Relaxed crystal structures

PrRhGe2 (Cmcm), relaxed in r2SCAN:
{"group": "Cmcm", "cell": {"a": 4.363, "b": 17.123, "c": 4.339}, "sites": [["Pr", "4c", 0, 0.1078, 0.25], ["Rh", "4c", 0, 0.319, 0.25], ["Ge", "4c", 0, 0.4588, 0.25], ["Ge", "4c", 0, 0.7499, 0.25]]}

PrRuGe2 (Cmcm), relaxed in r2SCAN:
{"group": "Cmcm", "cell": {"a": 4.367, "b": 17.15, "c": 4.358}, "sites": [["Pr", "4c", 0, 0.1069, 0.25], ["Ru", "4c", 0, 0.3189, 0.25], ["Ge", "4c", 0, 0.4581, 0.25], ["Ge", "4c", 0, 0.7501, 0.25]]}

PrFeGe2 (P-1), relaxed in r2SCAN:
{"group": "P-1", "cell": {"a": 4.294, "b": 4.434, "c": 8.532, "alpha": 104.19, "beta": 90.08, "gamma": 90.2}, "sites": [["Pr", "2i", 0.2477, 0.1177, 0.2098], ["Fe", "2i", 0.2274, 0.3661, 0.6228], ["Ge", "2i", 0.2469, 0.4468, 0.9079], ["Ge", "2i", 0.2665, 0.7919, 0.5001]]}

ThFeGe2 (P21/m), relaxed in r2SCAN:
{"group": "P2_1/m", "cell": {"a": 4.347, "b": 4.361, "c": 8.403, "beta": 104.79}, "sites": [["Th", "2e", 0.086, 0.25, 0.2151], ["Fe", "2e", 0.2494, 0.25, 0.6227], ["Ge", "2e", 0.466, 0.25, 0.9108], ["Ge", "2e", 0.6993, 0.25, 0.4977]]}

TbCoGe2 (Cmcm), relaxed in r2SCAN:
{"group": "Cmcm", "cell": {"a": 4.136, "b": 16.458, "c": 4.116}, "sites": [["Tb", "4c", 0, 0.1102, 0.25], ["Co", "4c", 0, 0.3188, 0.25], ["Ge", "4c", 0, 0.4549, 0.25], ["Ge", "4c", 0, 0.7497, 0.25]]}

SmCoGe2 (Immm), relaxed in r2SCAN:
{"group": "Immm", "cell": {"a": 4.197, "b": 8.668, "c": 15.739}, "sites": [["Sm", "4h", 0, 0.2398, 0.5], ["Sm", "4i", 0, 0, 0.2913], ["Co", "8l", 0, 0.2474, 0.1469], ["Ge", "4i", 0, 0, 0.0838], ["Ge", "4j", 0.5, 0, 0.4209], ["Ge", "8l", 0, 0.3392, 0.3051]]}

SmCoGe2 (Cmcm), relaxed in r2SCAN:
{"group": "Cmcm", "cell": {"a": 4.115, "b": 17.254, "c": 4.115}, "sites": [["Sm", "4c", 0, 0.1102, 0.25], ["Ge", "4c", 0, 0.312, 0.25], ["Ge", "4c", 0, 0.4606, 0.25], ["Co", "4c", 0, 0.7482, 0.25]]}
